Relaxed crystal structures

MgSi2C2 (R-3m), relaxed in HSE06:
{"group": "R-3m", "cell": {"a": 3.053, "c": 20.823}, "sites": [["Mg", "3a", 0, 0, 0], ["Si", "6c", 0, 0, 0.443], ["C", "6c", 0, 0, 0.7431]]}

LiSiC (P-3m1), relaxed in HSE06:
{"group": "P-3m1", "cell": {"a": 3.072, "c": 9.035}, "sites": [["Li", "2d", "1/3", "2/3", 0.1588], ["Si", "2c", 0, 0, 0.3675], ["C", "2d", "1/3", "2/3", 0.7012]]}

Al4Si4C7 (R-3m), relaxed in HSE06:
{"group": "R-3m", "cell": {"a": 3.187, "c": 55.252}, "sites": [["C", "3a", 0, 0, 0], ["Al", "6c", 0, 0, 0.6849], ["C", "6c", 0, 0, 0.7202], ["Si", "6c", 0, 0, 0.0643], ["C", "6c", 0, 0, 0.0986], ["Si", "6c", 0, 0, 0.7765], ["C", "6c", 0, 0, 0.81], ["Al", "6c", 0, 0, 0.1499]]}

ZnSi2C2 (R-3m), relaxed in HSE06:
{"group": "R-3m", "cell": {"a": 3.108, "c": 22.419}, "sites": [["Zn", "3a", 0, 0, 0], ["Si", "6c", 0, 0, 0.4466], ["C", "6c", 0, 0, 0.0874]]}

ZnSi6C6 (P-3m1), no spin, relaxed in HSE06:
{"group": "P-3m1", "cell": {"a": 3.089, "c": 17.511}, "sites": [["Zn", "1a", 0, 0, 0], ["C", "2c", 0, 0, 0.1109], ["Si", "2d", "1/3", "2/3", 0.1447], ["C", "2d", "1/3", "2/3", 0.2526], ["Si", "2d", "2/3", "1/3", 0.2882], ["C", "2d", "2/3", "1/3", 0.3958], ["Si", "2c", 0, 0, 0.432]]}

BeSi6C6 (P-3m1), relaxed in HSE06:
{"group": "P-3m1", "cell": {"a": 3.085, "c": 16.96}, "sites": [["Be", "1a", 0, 0, 0], ["C", "2c", 0, 0, 0.0976], ["Si", "2d", "1/3", "2/3", 0.1332], ["C", "2d", "1/3", "2/3", 0.2445], ["Si", "2d", "2/3", "1/3", 0.2813], ["C", "2d", "2/3", "1/3", 0.3924], ["Si", "2c", 0, 0, 0.4298]]}

BeSi6C6 (C2/m), no spin, relaxed in HSE06:
{"group": "C2/m", "cell": {"a": 5.338, "b": 3.085, "c": 16.938, "beta": 91.89}, "sites": [["Be", "2a", 0, 0, 0], ["Si", "4i", 0.0073, 0, 0.5703], ["Si", "4i", 0.3105, 0, 0.2809], ["Si", "4i", 0.3715, 0, 0.8675], ["C", "4i", 0.0429, 0, 0.9034], ["C", "4i", 0.3221, 0, 0.3922], ["C", "4i", 0.3599, 0, 0.756]]}

ZnSi36C36 (P-3m1), relaxed in HSE06:
{"group": "P-3m1", "cell": {"a": 3.078, "c": 92.835}, "sites": [["Zn", "1a", 0, 0, 0], ["C", "2c", 0, 0, 0.0209], ["Si", "2d", "1/3", "2/3", 0.0273], ["C", "2d", "1/3", "2/3", 0.0477], ["Si", "2d", "2/3", "1/3", 0.0544], ["C", "2d", "2/3", "1/3", 0.0747], ["Si", "2c", 0, 0, 0.0814], ["C", "2c", 0, 0, 0.1017], ["Si", "2d", "1/3", "2/3", 0.1085], ["C", "2d", "1/3", "2/3", 0.1288], ["Si", "2d", "2/3", "1/3", 0.1355], ["C", "2d", "2/3", "1/3", 0.1558], ["Si", "2c", 0, 0, 0.1626], ["C", "2c", 0, 0, 0.1829], ["Si", "2d", "1/3", "2/3", 0.1896], ["C", "2d", "1/3", "2/3", 0.2099], ["Si", "2d", "2/3", "1/3", 0.2166], ["C", "2d", "2/3", "1/3", 0.2369], ["Si", "2c", 0, 0, 0.2437], ["C", "2c", 0, 0, 0.264], ["Si", "2d", "1/3", "2/3", 0.2707], ["C", "2d", "1/3", "2/3", 0.291], ["Si", "2d", "2/3", "1/3", 0.2978], ["C", "2d", "2/3", "1/3", 0.3181], ["Si", "2c", 0, 0, 0.3248], ["C", "2c", 0, 0, 0.3451], ["Si", "2d", "1/3", "2/3", 0.3519], ["C", "2d", "1/3", "2/3", 0.3721], ["Si", "2d", "2/3", "1/3", 0.3789], ["C", "2d", "2/3", "1/3", 0.3992], ["Si", "2c", 0, 0, 0.4059], ["C", "2c", 0, 0, 0.4262], ["Si", "2d", "1/3", "2/3", 0.433], ["C", "2d", "1/3", "2/3", 0.4533], ["Si", "2d", "2/3", "1/3", 0.46], ["C", "2d", "2/3", "1/3", 0.4803], ["Si", "2c", 0, 0, 0.4872]]}

GeSi9C10 (P3m1), relaxed in HSE06:
{"group": "P3m1", "cell": {"a": 3.09, "c": 25.246}, "sites": [["Ge", "1c", "2/3", "1/3", -0.0011], ["C", "1c", "2/3", "1/3", 0.0774], ["Si", "1a", 0, 0, 0.1017], ["C", "1a", 0, 0, 0.1764], ["Si", "1b", "1/3", "2/3", 0.2011], ["C", "1b", "1/3", "2/3", 0.2757], ["Si", "1c", "2/3", "1/3", 0.3006], ["C", "1c", "2/3", "1/3", 0.3754], ["Si", "1b", "1/3", "2/3", 0.4], ["C", "1b", "1/3", "2/3", 0.4747], ["Si", "1a", 0, 0, 0.4994], ["C", "1a", 0, 0, 0.574], ["Si", "1c", "2/3", "1/3", 0.5987], ["C", "1c", "2/3", "1/3", 0.6734], ["Si", "1b", "1/3", "2/3", 0.698], ["C", "1b", "1/3", "2/3", 0.7727], ["Si", "1a", 0, 0, 0.7975], ["C", "1a", 0, 0, 0.8724], ["Si", "1b", "1/3", "2/3", 0.8969], ["C", "1b", "1/3", "2/3", 0.9709]]}

MgSi10C10 (P3m1), relaxed in HSE06:
{"group": "P3m1", "cell": {"a": 3.07, "c": 27.036}, "sites": [["Mg", "1a", 0, 0, -0.0001], ["C", "1c", "2/3", "1/3", 0.0586], ["Si", "1b", "1/3", "2/3", 0.0842], ["Si", "1b", "1/3", "2/3", 0.1721], ["C", "1a", 0, 0, 0.1956], ["Si", "1a", 0, 0, 0.2653], ["C", "1c", "2/3", "1/3", 0.2885], ["Si", "1c", "2/3", "1/3", 0.3582], ["C", "1b", "1/3", "2/3", 0.3813], ["Si", "1b", "1/3", "2/3", 0.4512], ["C", "1c", "2/3", "1/3", 0.4745], ["Si", "1c", "2/3", "1/3", 0.5442], ["C", "1a", 0, 0, 0.5674], ["Si", "1a", 0, 0, 0.6371], ["C", "1b", "1/3", "2/3", 0.6602], ["Si", "1b", "1/3", "2/3", 0.73], ["C", "1a", 0, 0, 0.7534], ["Si", "1a", 0, 0, 0.8231], ["C", "1c", "2/3", "1/3", 0.8462], ["Si", "1c", "2/3", "1/3", 0.9159], ["C", "1b", "1/3", "2/3", 0.9408]]}

CaSi10C10 (P3m1), no spin, relaxed in HSE06:
{"group": "P3m1", "cell": {"a": 3.091, "c": 27.446}, "sites": [["Ca", "1a", 0, 0, 0.0004], ["C", "1c", "2/3", "1/3", 0.0666], ["Si", "1b", "1/3", "2/3", 0.0912], ["Si", "1b", "1/3", "2/3", 0.1777], ["C", "1a", 0, 0, 0.2006], ["Si", "1a", 0, 0, 0.2694], ["C", "1c", "2/3", "1/3", 0.292], ["Si", "1c", "2/3", "1/3", 0.3607], ["C", "1b", "1/3", "2/3", 0.3833], ["Si", "1b", "1/3", "2/3", 0.4522], ["C", "1c", "2/3", "1/3", 0.475], ["Si", "1c", "2/3", "1/3", 0.5437], ["C", "1a", 0, 0, 0.5663], ["Si", "1a", 0, 0, 0.6351], ["C", "1b", "1/3", "2/3", 0.6576], ["Si", "1b", "1/3", "2/3", 0.7265], ["C", "1a", 0, 0, 0.7493], ["Si", "1a", 0, 0, 0.8181], ["C", "1c", "2/3", "1/3", 0.8406], ["Si", "1c", "2/3", "1/3", 0.9094], ["C", "1b", "1/3", "2/3", 0.9337]]}

MgSi12C12 (P3m1), relaxed in HSE06:
{"group": "P3m1", "cell": {"a": 3.07, "c": 32.068}, "sites": [["Mg", "1a", 0, 0, 0], ["C", "1c", "2/3", "1/3", 0.0494], ["Si", "1b", "1/3", "2/3", 0.071], ["Si", "1b", "1/3", "2/3", 0.1451], ["C", "1a", 0, 0, 0.1648], ["Si", "1a", 0, 0, 0.2238], ["C", "1b", "1/3", "2/3", 0.2435], ["Si", "1b", "1/3", "2/3", 0.3023], ["C", "1c", "2/3", "1/3", 0.3218], ["Si", "1c", "2/3", "1/3", 0.3806], ["C", "1a", 0, 0, 0.4], ["Si", "1a", 0, 0, 0.4589], ["C", "1c", "2/3", "1/3", 0.4786], ["Si", "1c", "2/3", "1/3", 0.5374], ["C", "1b", "1/3", "2/3", 0.5568], ["Si", "1b", "1/3", "2/3", 0.6157], ["C", "1c", "2/3", "1/3", 0.6354], ["Si", "1c", "2/3", "1/3", 0.6942], ["C", "1a", 0, 0, 0.7137], ["Si", "1a", 0, 0, 0.7725], ["C", "1b", "1/3", "2/3", 0.792], ["Si", "1b", "1/3", "2/3", 0.8508], ["C", "1c", "2/3", "1/3", 0.8702], ["Si", "1c", "2/3", "1/3", 0.9291], ["C", "1b", "1/3", "2/3", 0.9502]]}

MgSi9C9 (P3m1), relaxed in PBEsol:
{"group": "P3m1", "cell": {"a": 3.072, "c": 24.576}, "sites": [["Mg", "1a", 0, 0, 0], ["C", "1c", "2/3", "1/3", 0.0644], ["Si", "1b", "1/3", "2/3", 0.0928], ["Si", "1b", "1/3", "2/3", 0.1901], ["C", "1c", "2/3", "1/3", 0.2161], ["Si", "1c", "2/3", "1/3", 0.2928], ["C", "1a", 0, 0, 0.3184], ["Si", "1a", 0, 0, 0.3952], ["C", "1b", "1/3", "2/3", 0.4209], ["Si", "1b", "1/3", "2/3", 0.4976], ["C", "1c", "2/3", "1/3", 0.5232], ["Si", "1c", "2/3", "1/3", 0.6001], ["C", "1b", "1/3", "2/3", 0.626], ["Si", "1b", "1/3", "2/3", 0.7027], ["C", "1a", 0, 0, 0.7283], ["Si", "1a", 0, 0, 0.8051], ["C", "1c", "2/3", "1/3", 0.8307], ["Si", "1c", "2/3", "1/3", 0.9075], ["C", "1b", "1/3", "2/3", 0.9352]]}

MgSi8C8 (P-6m2), relaxed in PBEsol:
{"group": "P-6m2", "cell": {"a": 3.071, "c": 44.125}, "sites": [["Si", "2h", "1/3", "2/3", 0.0271], ["C", "2i", "2/3", "1/3", 0.0429], ["Mg", "2g", 0, 0, 0.0788], ["C", "2h", "1/3", "2/3", 0.1149], ["Si", "2i", "2/3", "1/3", 0.1303], ["C", "2i", "2/3", "1/3", 0.173], ["Si", "2g", 0, 0, 0.1874], ["C", "2g", 0, 0, 0.2303], ["Si", "2i", "2/3", "1/3", 0.2445], ["C", "2i", "2/3", "1/3", 0.2873], ["Si", "2h", "1/3", "2/3", 0.3016], ["C", "2h", "1/3", "2/3", 0.3443], ["Si", "2g", 0, 0, 0.3586], ["C", "2g", 0, 0, 0.4014], ["Si", "2i", "2/3", "1/3", 0.4157], ["C", "2i", "2/3", "1/3", 0.4584], ["Si", "2h", "1/3", "2/3", 0.4729]]}

MgSi10C10 (R3m), relaxed in PBEsol:
{"group": "R3m", "cell": {"a": 3.073, "c": 81.274}, "sites": [["Mg", "3a", 0, 0, 0], ["C", "3a", 0, 0, 0.6861], ["Si", "3a", 0, 0, 0.3613], ["Si", "3a", 0, 0, 0.3908], ["C", "3a", 0, 0, 0.732], ["Si", "3a", 0, 0, 0.7552], ["C", "3a", 0, 0, 0.0962], ["Si", "3a", 0, 0, 0.1195], ["C", "3a", 0, 0, 0.4605], ["Si", "3a", 0, 0, 0.4838], ["C", "3a", 0, 0, 0.8248], ["Si", "3a", 0, 0, 0.8481], ["C", "3a", 0, 0, 0.5226], ["Si", "3a", 0, 0, 0.5458], ["C", "3a", 0, 0, 0.2202], ["Si", "3a", 0, 0, 0.2434], ["C", "3a", 0, 0, 0.9178], ["Si", "3a", 0, 0, 0.941], ["C", "3a", 0, 0, 0.6154], ["Si", "3a", 0, 0, 0.6386], ["C", "3a", 0, 0, 0.3137]]}

MgSi11C11 (P3m1), relaxed in PBEsol:
{"group": "P3m1", "cell": {"a": 3.074, "c": 29.607}, "sites": [["Mg", "1a", 0, 0, 0], ["C", "1c", "2/3", "1/3", 0.0535], ["Si", "1b", "1/3", "2/3", 0.077], ["Si", "1b", "1/3", "2/3", 0.1578], ["C", "1c", "2/3", "1/3", 0.1794], ["Si", "1c", "2/3", "1/3", 0.2431], ["C", "1a", 0, 0, 0.2643], ["Si", "1a", 0, 0, 0.3281], ["C", "1b", "1/3", "2/3", 0.3493], ["Si", "1b", "1/3", "2/3", 0.4131], ["C", "1c", "2/3", "1/3", 0.4344], ["Si", "1c", "2/3", "1/3", 0.4981], ["C", "1a", 0, 0, 0.5193], ["Si", "1a", 0, 0, 0.5832], ["C", "1c", "2/3", "1/3", 0.6046], ["Si", "1c", "2/3", "1/3", 0.6683], ["C", "1b", "1/3", "2/3", 0.6896], ["Si", "1b", "1/3", "2/3", 0.7533], ["C", "1a", 0, 0, 0.7746], ["Si", "1a", 0, 0, 0.8383], ["C", "1c", "2/3", "1/3", 0.8596], ["Si", "1c", "2/3", "1/3", 0.9232], ["C", "1b", "1/3", "2/3", 0.9462]]}

MgSi10C10 (R3m), relaxed in HSE06:
{"group": "R3m", "cell": {"a": 3.07, "c": 81.105}, "sites": [["Mg", "3a", 0, 0, 0], ["C", "3a", 0, 0, 0.6862], ["Si", "3a", 0, 0, 0.3614], ["Si", "3a", 0, 0, 0.3907], ["C", "3a", 0, 0, 0.0652], ["Si", "3a", 0, 0, 0.0885], ["C", "3a", 0, 0, 0.7628], ["Si", "3a", 0, 0, 0.7861], ["C", "3a", 0, 0, 0.4605], ["Si", "3a", 0, 0, 0.4837], ["C", "3a", 0, 0, 0.1581], ["Si", "3a", 0, 0, 0.1814], ["C", "3a", 0, 0, 0.5225], ["Si", "3a", 0, 0, 0.5457], ["C", "3a", 0, 0, 0.8868], ["Si", "3a", 0, 0, 0.91], ["C", "3a", 0, 0, 0.2511], ["Si", "3a", 0, 0, 0.2743], ["C", "3a", 0, 0, 0.6153], ["Si", "3a", 0, 0, 0.6386], ["C", "3a", 0, 0, 0.3136]]}

MgSi10C10 (P3m1), relaxed in HSE06:
{"group": "P3m1", "cell": {"a": 3.074, "c": 27.569}, "sites": [["Mg", "1a", 0, 0, 0.0046], ["Si", "1a", 0, 0, 0.1011], ["C", "1c", "2/3", "1/3", 0.1244], ["Si", "1c", "2/3", "1/3", 0.1926], ["C", "1b", "1/3", "2/3", 0.2155], ["Si", "1b", "1/3", "2/3", 0.2836], ["C", "1a", 0, 0, 0.3066], ["Si", "1a", 0, 0, 0.3747], ["C", "1c", "2/3", "1/3", 0.3977], ["Si", "1c", "2/3", "1/3", 0.4657], ["C", "1b", "1/3", "2/3", 0.4887], ["Si", "1b", "1/3", "2/3", 0.5569], ["C", "1c", "2/3", "1/3", 0.5801], ["Si", "1c", "2/3", "1/3", 0.6482], ["C", "1a", 0, 0, 0.6712], ["Si", "1a", 0, 0, 0.7392], ["C", "1b", "1/3", "2/3", 0.7622], ["Si", "1b", "1/3", "2/3", 0.8303], ["C", "1c", "2/3", "1/3", 0.8532], ["Si", "1c", "2/3", "1/3", 0.9214], ["C", "1b", "1/3", "2/3", 0.9461]]}
